Relaxed point defects in Sc3SiC (Cmcm)

Each is one defect in a periodic cell, named by the atoms that it adds and removes. Nearby atoms may have rearranged, and its site needn't be the most stable one. Unless it was free, the lattice is the bulk crystal's, which may come from another functional.

One interstitial He atom (C4HeSc12Si4, net moment 3.4 μB), relaxed in r2SCAN with the lattice free:
21
Lattice="-1.6908 -5.8339 0 -5.0792 5.8359 0 -11.8458 -5.8309 -8.8278" pbc="T T T"
Sc -15.237 -1.476 -8.549
Sc -13.532 -7.269 -8.442
Si -11.822 -8.795 -6.668
He -10.171 -6.304 -6.666
Sc -11.915 -5.082 -6.668
Si -13.558 -2.899 -6.668
Sc -13.468 0.707 -6.668
Sc -11.841 -1.435 -4.894
Sc -8.467 -1.478 -4.788
C -8.474 -5.801 -4.482
C -10.14 0.041 -4.49
Sc -10.152 -4.315 -4.03
Sc -6.768 -4.323 -4.035
Sc -5.075 -6.392 -2.256
Si -5.077 -2.834 -2.266
Sc -6.769 -0.557 -2.253
Si -8.462 -2.833 -2.243
Sc -3.383 -4.324 -0.474
Sc -5.076 1.518 -0.48
C -6.755 0.04 -0.019
C -3.398 0.031 -0.027
